Relaxed structures: amorphous Co63Fe19B18

A learned potential made each cell by melting and quenching, and DFT then relaxed it at 0 K.

A cell of the glass, with its volume free (B18Co62Fe19), relaxed in r2SCAN:
99
Lattice="9.9981 0 0 0 9.9981 0 0 0 9.9981" pbc="T T T"
Co 6.12 2.934 0.033
Fe 8.161 4.865 0.027
B 4.346 4.32 0.135
Co 5.818 5.887 0.061
Fe 6.544 8.306 0.167
Fe 2.39 3.035 0.28
Co 5.556 0.33 0.412
Co 9.203 0.404 0.408
B 8.691 8.504 0.486
Fe 2.179 8.946 0.597
B 7.304 1.186 0.747
Co 0.589 5.5 0.873
Co 4.338 8.11 0.866
Co 1.276 0.859 1.344
Co 3.632 0.996 1.345
Co 0.325 3.115 1.472
Co 8.311 6.853 1.56
Co 4.242 3.284 1.874
Co 6.527 4.478 1.913
Co 4.33 5.745 1.963
Co 2.136 7.077 1.966
Co 7.598 9.491 2.054
Co 5.908 1.733 2.205
Co 2.26 4.661 2.177
Co 0.067 8.736 2.237
Co 8.173 2.141 2.279
B 9.621 0.817 2.419
Co 8.893 4.631 2.419
Fe 6.177 7.228 2.611
Co 2.836 9.357 2.806
Fe 2.138 2.299 2.913
B 3.995 7.593 2.858
Co 5.196 9.509 2.91
Co 0.184 6.425 3.262
B 8.435 7.928 3.267
B 5.527 3.303 3.521
Co 0.996 0.388 3.837
Co 4.176 1.585 3.921
Co 9.742 2.481 4.047
Co 7.48 3.695 3.992
Co 8.655 0.337 4.138
Co 1.14 4.336 4.113
Co 5.572 5.386 4.109
Co 3.009 6.055 4.056
Fe 6.581 1.326 4.331
Fe 3.589 3.849 4.303
Co 7.933 6.254 4.334
Co 1.695 7.953 4.332
Fe 6.913 8.713 4.507
B 9.243 4.694 4.552
Co 4.562 7.829 4.795
Co 9.499 8.396 4.974
Fe 2.862 9.841 5.167
Co 1.902 2.172 5.345
B 6.213 6.92 5.396
Co 5.826 3.312 5.634
Co 5.135 0.156 5.701
Co 0.366 6.218 5.709
B 8.078 4.128 5.822
Co 8.208 2.075 5.863
Co 0.322 0.616 6.18
Co 2.144 4.602 6.219
Co 4.334 5.334 6.201
Co 0.027 3.498 6.338
Co 2.808 7.047 6.29
Co 6.689 5.344 6.427
Co 7.643 9.942 6.444
B 5.949 8.441 6.464
Fe 3.805 2.664 6.59
Fe 7.924 7.464 6.562
B 4.088 8.62 6.698
Co 1.084 8.473 6.948
Co 3.04 0.405 7.347
Co 5.915 1.704 7.277
Fe 8.892 5.311 7.411
Co 1.725 2.371 7.796
Fe 7.617 3.345 7.842
B 9.757 7.156 7.754
Co 9.367 1.654 8.01
Fe 1.547 6.091 8.04
Fe 5.237 6.974 7.971
B 6.954 8.664 8.028
Fe 5.305 4.157 8.153
Fe 9.104 9.184 8.215
Co 5.154 9.507 8.194
Co 3.066 4.315 8.403
B 6.937 5.46 8.37
Co 2.992 8.193 8.504
Co 1.285 0.206 8.837
Co 7.274 0.717 8.795
Co 0.361 3.923 8.92
Co 4.122 1.949 9.021
Fe 8.059 7.085 8.978
B 9.772 5.914 9.123
B 3.68 9.912 9.488
B 0.553 1.947 9.697
Co 0.42 7.72 9.781
Co 3.075 6.168 9.913
Co 8.508 2.647 9.971

A cell of the glass, with its volume free (B18Co64Fe19), relaxed in r2SCAN:
101
Lattice="10.0599 0 0 0 10.0599 0 0 0 10.0599" pbc="T T T"
Co 3.414 6.417 0.069
Co 7.214 1.031 0.28
B 5.371 6.978 0.415
Co 3.197 1.351 0.505
Co 8.794 7.424 0.48
Co 5.479 4.948 0.79
Co 4.089 8.676 0.852
Co 0.572 1.358 0.951
B 6.515 2.967 1.042
B 2.139 7.84 0.952
Co 10.058 3.856 1.229
Co 6.506 8.654 1.213
Co 7.779 4.559 1.26
Co 8.777 9.671 1.356
Co 5.359 0.948 1.52
Co 2.138 3.317 1.464
Fe 1.399 5.77 1.707
B 9.433 5.877 1.68
Co 8.522 2.139 1.814
Co 2.098 9.693 1.791
Co 4.53 2.999 1.96
Co 0.324 7.969 2.039
Fe 3.592 5.138 2.252
Co 4.998 7.013 2.338
Fe 7.788 6.836 2.542
B 0.464 2.306 2.731
Co 4.583 9.433 2.918
Co 2.546 1.659 3.013
Co 2.631 7.546 2.982
Fe 7.184 0.198 3.178
Co 0.089 0.28 3.199
Co 6.703 2.81 3.172
Fe 8.798 4.563 3.317
Fe 6.089 5.06 3.383
Co 1.165 3.982 3.594
B 2.265 5.696 3.766
Co 0.29 6.332 3.819
Co 4.859 1.602 3.935
B 0.95 8.424 3.884
Co 8.919 2.264 4.101
Co 6.247 7.842 4.098
Fe 8.802 8.423 4.09
Co 3.516 3.645 4.2
Fe 2.687 9.725 4.276
B 4.176 8.074 4.37
Co 4.096 6.103 4.502
B 8.784 0.393 4.879
Co 1.008 1.894 4.889
B 8.244 6 4.866
B 5.523 3.268 5.055
B 7.258 9.402 5.248
Co 5.164 9.761 5.197
Fe 7.556 3.863 5.261
Fe 6.961 1.458 5.472
Fe 2.296 7.574 5.476
Co 0.648 9.625 5.496
Co 9.761 4.442 5.612
Co 3.145 1.578 5.656
Co 2.032 5.231 5.686
Fe 5.989 5.58 5.873
Co 9.915 7.15 5.93
Co 7.537 7.521 6.041
Co 4.899 7.604 6.341
Co 3.951 3.726 6.527
B 3.836 5.82 6.512
Co 9.283 1.942 6.568
Co 1.47 3.198 6.768
Fe 8.736 9.55 6.846
Co 3.366 9.519 6.862
Co 5.052 1.42 6.955
Co 6.131 3.455 7.094
Fe 8.094 5.46 7.226
Co 6.291 9.393 7.192
Co 1.266 0.834 7.374
B 8.101 3.299 7.462
Co 0.584 5.659 7.569
Fe 1.002 8.446 7.593
B 9.745 3.785 7.734
B 6.609 7.213 7.71
Co 2.976 7.163 7.797
Fe 7.231 1.408 8.058
Co 2.658 4.855 8.104
Fe 3.182 1.923 8.236
Co 5.092 5.551 8.212
Co 8.974 7.471 8.19
Co 5.056 7.959 8.792
Co 9.405 0.617 8.897
Co 5.081 0.191 9.148
Fe 6.994 4.095 9.136
Co 1.191 2.931 9.192
Co 7.578 9.055 9.153
Co 2.734 9.261 9.174
B 1.535 0.82 9.361
Co 8.878 2.786 9.442
Co 5.327 2.493 9.48
Co 9.36 5.272 9.511
Co 7.025 6.479 9.52
Co 1.126 6.859 9.553
Fe 3.611 3.92 9.898
B 1.593 4.824 9.928
Co 0.523 9.086 9.962

A cell of the glass, with its volume free (B18Co62Fe19), relaxed in r2SCAN:
99
Lattice="10.0007 0 0 0 10.0007 0 0 0 10.0007" pbc="T T T"
B 6.041 1.263 0.044
Co 2.027 5.139 0.031
B 8.123 7.644 0.011
Co 9.748 8.908 0.04
Co 7.81 0.362 0.09
Fe 0.012 1.499 0.246
Co 7.538 2.813 0.321
Co 5.91 4.883 0.328
Co 6.068 7.547 0.355
Co 3.848 0.888 0.467
Co 3.658 8.492 0.455
B 3.918 4.934 0.65
B 1.996 1.597 1.03
Co 1.523 7.212 0.958
Co 8.012 5.861 1.08
B 9.454 7.246 1.162
Co 3.467 3.084 1.343
B 4.429 6.522 1.412
Co 5.829 9.844 1.454
Co 1.239 3.365 1.589
Fe 1.765 9.667 1.554
B 9.161 0.015 1.665
Co 5.712 2.421 1.684
Co 7.819 8.504 1.882
Co 9.042 3.257 1.995
B 4.961 8.145 2.05
Fe 0.111 5.514 2.175
Fe 2.578 5.269 2.43
Co 7.61 1.223 2.472
Co 4.83 4.613 2.472
Co 0.229 1.293 2.718
Co 7.203 4.366 2.722
Co 0.185 8.374 2.679
Fe 6.176 6.616 2.766
Co 3.08 7.683 2.753
Co 3.912 9.904 2.787
B 4.376 2.151 3.081
B 5.677 1.003 3.274
Fe 2.369 1.773 3.281
B 9.07 4.554 3.739
Fe 8.429 6.922 3.775
Co 6.098 8.947 3.759
Co 0.956 3.669 3.938
Co 1.297 6.661 3.899
Fe 8.744 9.839 4.001
Fe 1.858 9.343 4.132
Co 5.995 2.996 4.198
B 5.668 5.073 4.202
Co 8.63 2.533 4.253
Fe 3.659 3.609 4.379
Co 3.858 6.107 4.432
Co 4.14 1.028 4.899
Co 6.754 0.951 5.075
Co 0.711 1.162 5.127
Fe 7.599 4.943 5.087
Fe 4.055 8.385 5.149
Co 6.103 6.897 5.207
Co 9.904 8.242 5.284
Co 9.948 5.546 5.43
Co 2.231 4.885 5.562
Co 7.399 8.828 5.806
Co 9.912 3.166 6.134
Co 5.262 4.671 6.096
Co 1.902 7.36 6.114
Fe 7.474 2.889 6.278
Fe 2.357 2.628 6.37
Co 2.297 9.822 6.448
Co 8.76 0.642 6.494
Fe 5.034 2.429 6.591
Co 8.297 6.927 6.627
Co 5.321 9.785 6.64
B 6.843 5.555 6.939
Fe 3.783 6.333 6.892
B 0.243 6.676 7.175
Co 5.757 7.561 7.491
Co 8.885 4.763 7.55
Fe 0.193 8.818 7.557
Co 0.827 1.305 7.71
Co 1.371 5.087 7.722
Co 3.64 8.539 7.867
Fe 3.64 1.095 8
Co 6.646 1.233 7.952
B 0.502 3.286 8.037
Co 3.742 4.201 8.073
B 5.435 5.557 8.122
Co 6.542 3.878 8.183
Co 8.701 2.399 8.322
Co 7.764 8.756 8.289
B 9.125 0.387 8.538
Co 1.823 7.408 8.657
Co 7.29 6.253 8.754
Co 5.492 9.487 9.059
Fe 2.14 2.724 9.239
Co 9.702 6.451 9.192
Co 1.919 9.853 9.224
Co 4.076 6.418 9.306
Co 4.904 2.72 9.361
B 7.99 4.55 9.454
Co 9.874 4.049 9.782

A cell of the glass, with its volume free (B18Co64Fe19), relaxed in r2SCAN:
101
Lattice="10.0719 0 0 0 10.0719 0 0 0 10.0719" pbc="T T T"
B 5.74 0.824 0.088
Co 6.15 7.298 0.231
B 6.89 9.501 0.159
Co 4.686 5.155 0.348
Fe 4.486 2.577 0.445
Co 8.436 6.511 0.408
B 6.775 5.266 0.483
Co 2.571 3.835 1.061
Co 0.361 5.433 1.161
B 8.003 2.612 1.394
B 4.49 7.104 1.4
B 9.662 7.812 1.416
Co 2.983 8.548 1.39
Fe 0.781 9.617 1.479
Fe 0.022 3.048 1.622
Co 6.252 3.598 1.594
Co 2.671 6.144 1.558
Co 4.153 0.551 1.763
Co 8.896 0.809 1.826
Fe 2.078 1.649 1.785
Co 7.819 8.665 1.756
Co 6.49 1.172 1.985
Co 8.204 4.668 2.141
Co 5.587 8.713 2.302
Fe 6.314 6.31 2.468
Co 1.159 7.447 2.655
Co 4.234 5.002 2.774
Co 8.838 6.716 2.911
Co 4.392 2.668 3.016
Fe 2.103 3.606 3.248
Co 8.159 2.564 3.433
Fe 3.641 7.604 3.448
Co 9.633 9.039 3.423
Co 2.12 9.641 3.456
Co 10.059 4.559 3.581
B 7.42 8.008 3.646
Fe 0.258 1.381 3.669
Co 7.54 10.062 3.846
Co 4.979 0.385 3.944
B 6.281 1.976 3.892
Co 6.2 4.185 3.926
Co 2.159 5.737 4.193
B 0.25 6.453 4.171
Fe 2.886 1.529 4.508
Co 5.606 8.324 4.721
Fe 7.019 6.354 4.822
Co 4.657 6.024 4.902
B 3.515 9.317 4.883
Fe 8.452 4.437 5.217
Co 9.004 7.633 5.17
Fe 1.426 7.93 5.186
B 7.095 2.88 5.272
Co 1.053 3.408 5.398
Fe 3.576 4.055 5.368
Co 5.148 2.394 5.519
B 0.997 1.437 5.601
Co 9.724 9.89 5.715
Co 8.969 2.113 5.798
Fe 6.93 0.807 5.934
Co 0.416 5.779 6.063
B 2.558 5.937 6.115
Co 3.674 7.776 6.174
Co 2.072 9.935 6.237
Co 6.088 4.597 6.29
Co 7.238 8.57 6.399
Co 4.656 10.016 6.447
B 5.826 6.662 6.549
Co 3.038 2.169 6.802
Co 8.077 6.123 6.966
B 5.405 1.663 7.309
Co 9.482 3.976 7.336
Co 1.941 4.27 7.369
Co 9.709 7.935 7.385
Co 0.678 1.788 7.51
Co 4.111 5.747 7.492
Fe 7.152 2.892 7.615
Co 1.86 7.023 7.712
Fe 8.712 0.369 7.848
Co 5.361 7.985 7.944
B 2.369 0.785 8.069
Co 4.689 3.505 8.095
Co 3.202 8.957 8.199
Co 6.418 0.059 8.264
Co 0.875 9.512 8.432
Co 6.377 5.62 8.514
B 9.08 2.406 8.576
Co 7.654 7.944 8.601
Co 4.289 1.03 8.719
Fe 9.859 5.891 8.673
Co 2.454 2.526 9.165
Co 0.522 3.66 9.414
Fe 2.284 5.313 9.377
B 6.116 3.858 9.535
Co 3.713 7.134 9.518
Co 7.728 1.442 9.845
Co 8.172 3.903 9.801
Co 0.203 1.279 9.909
Co 9.072 9.103 9.892
Fe 1.192 7.623 9.996
Co 4.789 9.172 10.016
Co 2.5 0.215 10.058
